Relaxed surfaces of Sc2SeSi2 (P-6m2)

Miller indices refer to the conventional cell with roughly a = 3.9 Å, c = 6.6 Å. A slab's termination, or an adsorbate's site, needn't be the most stable one. Unless it was free, the lattice is the bulk crystal's, which may come from another functional.

A (11-24) slab (16 Sc, 8 Se and 16 Si atoms), relaxed in r2SCAN:
40
Lattice="6.7421 0 0 0 10.5438 0 0 0 24.1003" pbc="T T F"
Si 5.516 0.995 7.116
Si 1.06 1.182 7.463
Se 5.731 6.176 7.467
Sc 6.57 8.818 7.599
Sc 0.014 3.582 7.84
Si 2.24 9.88 8.204
Si 4.482 10.138 8.727
Sc 3.269 2.078 8.839
Se 2.271 4.698 8.767
Sc 3.54 7.323 8.859
Si 1.207 8.746 10.013
Sc 6.726 0.713 10.078
Se 5.558 3.276 10.135
Sc 0.057 6.104 10.058
Si 5.645 8.702 10.112
Se 2.242 1.85 11.356
Sc 3.372 4.546 11.416
Si 2.253 7.224 11.371
Si 4.531 7.211 11.413
Sc 3.376 9.825 11.386
Se 5.613 0.556 12.744
Sc 0.005 3.125 12.715
Si 1.16 5.738 12.687
Si 5.624 5.726 12.73
Sc 0.001 8.404 12.684
Sc 3.355 1.693 14.022
Si 2.274 4.248 13.988
Sc 3.428 6.846 14.042
Se 2.186 9.674 13.965
Si 4.578 4.203 14.087
Sc 0.169 5.627 15.241
Sc 6.64 0.328 15.262
Se 5.642 8.252 15.333
Si 1.111 2.812 15.373
Si 5.611 3.07 15.897
Sc 3.385 9.368 16.261
Sc 3.199 4.132 16.502
Si 4.431 1.224 16.637
Se 2.36 6.774 16.634
Si 2.145 1.411 16.984
